Relaxed structures: P4/mmm K2PtCl4(001) on P21/c TaON(100)

1 cell of K2PtCl4(001) on 2 of TaON(100), with [010] along [011]; the film is strained by +4.9% and +2.1% in the plane and −2.4% along its normal. The learned potential PET-MAD placed the film on the substrate, for up to three pairs of terminations. DFT then relaxed up to 6 Å on each side of the interface, with the rest of the substrate held and the rest of the film rigid, and the same atoms of each slab alone.

The interface (20 Cl, 10 K, 32 N, 32 O, 5 Pt and 32 Ta atoms), relaxed in r2SCAN+rVV10:
131
Lattice="5.0313 5.1739 0 -5.0313 5.1739 0 0 0 53.76" pbc="T T F"
O 1.349 2.797 6.687
O -3.862 5.383 6.687
O 1.169 5.383 6.687
O 1.348 7.971 6.687
Ta 0.358 3.987 7.832
Ta -2.874 6.575 7.829
Ta 2.157 6.575 7.829
Ta 0.358 9.161 7.832
N -1.252 2.757 8.422
N -1.264 5.346 8.42
N 3.767 5.346 8.42
N -1.252 7.931 8.422
N 1.22 2.645 9.175
N -3.737 5.233 9.174
N 1.295 5.233 9.174
N 1.22 7.819 9.175
Ta -0.277 1.399 9.789
Ta -2.238 3.986 9.787
Ta 2.793 3.986 9.787
Ta -0.277 6.573 9.789
O -1.636 2.288 10.915
O -0.88 4.875 10.914
O 4.152 4.875 10.914
O -1.636 7.462 10.915
O 0.858 1.373 11.568
O -3.372 3.96 11.566
O 1.659 3.96 11.566
O 0.857 6.547 11.568
Ta 0.225 4.829 12.671
Ta -2.74 7.416 12.671
Ta 2.291 7.416 12.671
Ta 0.225 10.003 12.671
N -1.226 3.582 13.403
N -1.29 6.169 13.403
N 3.742 6.169 13.403
N -1.226 8.756 13.403
N 1.226 3.473 13.962
N -3.742 6.06 13.962
N 1.29 6.06 13.962
N 1.226 8.647 13.962
Ta -0.225 2.226 14.693
Ta -2.291 4.813 14.693
Ta 2.74 4.813 14.693
Ta -0.225 7.4 14.693
O -1.652 3.083 15.817
O -0.864 5.67 15.817
O 4.168 5.67 15.817
O -1.652 8.257 15.817
O 0.864 2.208 16.435
O -3.379 4.795 16.435
O 1.652 4.795 16.435
O 0.864 7.382 16.435
Ta 0.225 0.478 17.559
Ta -2.74 3.065 17.559
Ta 2.291 3.065 17.559
Ta 0.225 5.652 17.559
N -1.29 1.818 18.291
N -1.226 4.405 18.291
N 3.805 4.405 18.291
N -1.29 6.992 18.291
N 1.29 1.709 18.85
N -3.805 4.296 18.85
N 1.226 4.296 18.85
N 1.29 6.883 18.85
Ta -0.225 3.049 19.581
Ta -2.291 5.636 19.581
Ta 2.74 5.636 19.581
Ta -0.225 8.223 19.581
O -0.857 1.322 20.697
O -1.66 3.909 20.695
O 3.37 3.908 20.694
O -0.854 6.496 20.693
O 0.876 3.019 21.34
O -3.392 5.609 21.339
O 1.639 5.606 21.338
O 0.878 8.194 21.336
Ta 0.268 1.307 22.461
Ta -2.782 3.896 22.458
Ta 2.25 3.891 22.458
Ta 0.266 6.481 22.454
N -1.288 2.65 23.076
N -1.225 5.236 23.067
N 3.8 5.236 23.075
N -1.284 7.824 23.066
N 1.284 2.55 23.829
N -3.796 5.138 23.828
N 1.238 5.14 23.832
N 1.28 7.727 23.826
Ta -0.358 3.94 24.421
Ta -2.153 6.517 24.42
Ta 2.869 6.516 24.405
Ta -0.355 9.092 24.417
O -1.118 2.462 25.561
O -1.398 5.051 25.55
O 3.662 5.071 25.567
O -1.125 7.648 25.551
K -0.678 1.159 27.899
Cl -3.153 6.064 29.518
Cl 1.837 6.608 29.546
Pt -3.171 3.749 29.567
Cl -0.857 3.729 29.569
Cl -0.451 8.941 29.565
K -0.664 6.337 31.39
K -0.653 1.156 31.544
Pt -3.174 3.746 33.477
Cl -0.851 3.709 33.479
Cl -3.143 6.069 33.478
Cl 1.827 6.596 33.478
Cl -0.466 8.95 33.482
K -0.658 1.159 35.456
K -0.659 6.328 35.456
Pt -3.174 3.746 37.43
Cl -0.851 3.709 37.432
Cl -3.143 6.069 37.432
Cl 1.827 6.596 37.431
Cl -0.466 8.95 37.436
K -0.658 1.159 39.409
K -0.659 6.328 39.41
Pt -3.174 3.746 41.384
Cl -0.851 3.709 41.386
Cl -3.143 6.069 41.385
Cl 1.827 6.596 41.384
Cl -0.466 8.95 41.389
K -0.663 6.331 43.294
K -0.66 1.156 43.453
Pt -3.18 3.743 45.301
Cl -0.859 3.771 45.333
Cl 1.863 6.599 45.331
Cl -0.469 8.884 45.34
Cl -3.189 6.059 45.359
K -0.653 6.33 47.003

The strained slab of P4/mmm K2PtCl4(001) alone (20 Cl, 10 K and 5 Pt atoms), relaxed in r2SCAN+rVV10:
35
Lattice="5.0313 5.1739 0 -5.0313 5.1739 0 0 0 33.6" pbc="T T F"
K -0.66 1.138 7.263
Pt -3.169 3.727 8.912
Cl -0.851 3.7 8.896
Cl -3.158 6.044 8.879
Cl 1.85 6.583 8.894
Cl -0.456 8.927 8.898
K -0.658 6.313 10.774
K -0.653 1.14 10.94
Pt -3.17 3.73 12.843
Cl -0.847 3.694 12.845
Cl -3.139 6.053 12.844
Cl 1.831 6.58 12.844
Cl -0.462 8.935 12.848
K -0.654 1.143 14.822
K -0.654 6.312 14.822
Pt -3.17 3.73 16.796
Cl -0.847 3.694 16.798
Cl -3.139 6.053 16.798
Cl 1.831 6.58 16.797
Cl -0.462 8.935 16.802
K -0.654 1.143 18.775
K -0.654 6.312 18.776
Pt -3.17 3.73 20.75
Cl -0.847 3.694 20.752
Cl -3.139 6.053 20.751
Cl 1.831 6.58 20.75
Cl -0.462 8.935 20.755
K -0.659 6.315 22.66
K -0.656 1.14 22.819
Pt -3.175 3.728 24.667
Cl -0.855 3.755 24.699
Cl -3.185 6.043 24.725
Cl 1.867 6.583 24.697
Cl -0.465 8.868 24.706
K -0.648 6.314 26.369
